Relaxed point defects in Cd2Sn2Sb3As (C2)

Each is one defect in a periodic cell, named by the atoms that it adds and removes. Nearby atoms may have rearranged, and its site needn't be the most stable one. Unless it was free, the lattice is the bulk crystal's, which may come from another functional.

One interstitial H atom (As6Cd12HSb18Sn12, charge +1), loosely relaxed in HSE06:
49
Lattice="-4.2058 9.6703 -5.7448 4.2058 9.6703 5.7448 5.7251 0 -11.4733" pbc="T T T"
Sb 2.902 4.927 -12.895
Sb 2.893 11.339 -12.886
Cd 0.735 9.654 -12.304
Cd 3.624 6.564 -10.738
Cd 3.661 12.9 -10.696
Sb 1.47 8.168 -10.047
Sn 6.469 3.265 -9.341
Sn 6.354 9.877 -9.319
Sn 6.353 16.28 -9.266
As 4.222 4.633 -8.902
As 4.296 11.351 -8.616
As 4.285 17.759 -8.603
Sn 2.227 9.87 -7.956
Sn 2.139 3.264 -7.931
Sn 2.235 16.264 -7.91
H 4.63 5.271 -7.564
Sb 0.028 4.919 -7.181
Sb 7.201 8.234 -7.217
Sb 0.018 11.388 -7.184
Cd -2.091 9.639 -6.598
Cd 4.968 12.9 -6.55
Cd 5.097 6.94 -6.061
Sb 2.863 1.704 -5.722
Sb 2.713 8.25 -5.703
Sb 2.874 14.608 -5.739
Cd 0.707 6.397 -4.908
Cd 7.864 9.674 -4.898
Cd 0.782 12.889 -4.945
Sb 5.711 4.907 -4.291
Sb -1.388 8.151 -4.328
Sb 5.659 11.314 -4.345
Sn 3.47 3.394 -3.556
Sn 3.494 16.259 -3.559
Sn 3.438 9.844 -3.512
As 1.425 4.882 -2.859
As 1.402 11.36 -2.855
As 1.436 17.744 -2.888
Sn -0.629 3.38 -2.197
Sn -0.627 9.822 -2.208
Sn -0.603 16.236 -2.195
Sb 4.239 8.149 -1.423
Cd 2.11 6.45 -0.822
Cd 2.09 12.907 -0.807
Sb 0.018 1.683 -0.048
Sb 0.042 8.197 -0.016
Sb 0.015 14.63 0.017
Cd 4.966 9.656 0.823
Sb 2.853 4.927 1.408
Sb 2.85 11.39 1.413

One interstitial H atom (As6Cd12HSb18Sn12, atomic moments summing to 0.6 μB), loosely relaxed in HSE06:
49
Lattice="-4.2058 9.6703 -5.7448 4.2058 9.6703 5.7448 5.7251 0 -11.4733" pbc="T T T"
Sb 2.946 11.341 -13.025
Cd 0.738 9.75 -12.387
Sb 5.582 14.611 -11.471
Cd 3.556 6.558 -10.841
Cd 3.586 12.732 -10.696
Sb 1.406 8.229 -10.129
Sb 1.508 14.497 -10.034
Sn 6.341 3.487 -9.274
Sn 6.349 9.768 -9.291
Sn 6.358 16.221 -9.305
As 4.298 11.275 -8.593
As 4.322 17.754 -8.639
As 3.653 5.396 -8.428
H 2.449 6.254 -7.996
Sn 2.27 16.242 -7.972
Sn 2.039 3.401 -7.889
Sn 2.234 9.776 -7.936
Sb 7.149 8.122 -7.168
Sb 0.026 11.338 -7.179
Sb 7.106 14.528 -7.197
Cd -2.086 9.599 -6.593
Cd 4.969 12.839 -6.529
Cd 5.055 6.45 -6.437
Sb 2.835 1.74 -5.778
Sb 2.887 14.609 -5.765
Sb 2.89 8.161 -5.713
Cd 0.785 6.392 -4.994
Cd 7.944 9.683 -4.963
Cd 0.831 12.839 -4.964
Sb -1.366 8.093 -4.35
Sb -1.303 14.555 -4.352
Sb 5.74 11.34 -4.294
Sn 3.463 3.346 -3.552
Sn 3.503 9.827 -3.552
Sn 3.488 16.257 -3.572
As 1.411 4.856 -2.899
As 1.429 11.307 -2.876
As 1.433 17.769 -2.918
Sn -0.605 3.308 -2.197
Sn -0.588 9.757 -2.237
Sn -0.598 16.242 -2.245
Sb 4.265 8.114 -1.467
Sb 4.012 14.556 -1.406
Cd 2.156 6.381 -0.84
Cd 1.899 12.858 -0.759
Sb 0.112 1.75 0.031
Sb 0.06 8.127 -0.037
Cd 4.969 9.659 0.763
Sb 2.81 11.333 1.412

One interstitial H atom (As6Cd12HSb18Sn12, charge -1), loosely relaxed in HSE06:
49
Lattice="-4.2058 9.6703 -5.7448 4.2058 9.6703 5.7448 5.7251 0 -11.4733" pbc="T T T"
Sb 2.944 11.35 -13.057
Sb 2.924 4.856 -12.946
Cd 0.766 9.749 -12.406
Sb 5.573 14.62 -11.477
Cd 3.554 6.573 -10.843
Cd 3.591 12.704 -10.717
Sb 1.401 8.238 -10.137
Sb 1.523 14.494 -10.052
Sn 6.381 9.749 -9.3
Sn 6.372 16.225 -9.309
Sn 6.102 3.562 -9.196
As 4.336 11.262 -8.608
As 4.323 17.745 -8.645
As 3.57 5.488 -8.394
H 2.347 6.323 -7.994
Sn 2.246 9.795 -7.956
Sn 2.277 16.23 -7.97
Sn 2.032 3.431 -7.882
Sb 7.163 8.12 -7.156
Sb 0.051 11.335 -7.169
Cd -2.088 9.591 -6.621
Cd 5.005 12.825 -6.535
Cd 5.037 6.484 -6.421
Sb 2.859 1.75 -5.793
Sb 2.92 14.587 -5.772
Sb 2.867 8.181 -5.714
Cd 0.777 6.391 -4.975
Cd 8.005 9.707 -4.979
Cd 0.824 12.875 -4.947
Sb -1.353 8.094 -4.35
Sb 5.773 11.339 -4.281
Sb -1.377 14.445 -4.312
Sn 3.492 16.254 -3.583
Sn 3.481 3.342 -3.548
Sn 3.521 9.828 -3.543
As 1.426 4.841 -2.894
As 1.443 11.295 -2.879
As 1.423 17.735 -2.939
Sn -0.624 16.208 -2.288
Sn -0.588 3.285 -2.19
Sn -0.597 9.768 -2.221
Sb 4.259 8.088 -1.462
Sb 3.995 14.569 -1.394
Cd 2.182 6.321 -0.786
Cd 1.883 12.855 -0.761
Sb 0.182 1.754 0.031
Sb 0.081 8.111 -0.048
Cd 4.995 9.652 0.748
Sb 2.834 11.331 1.394
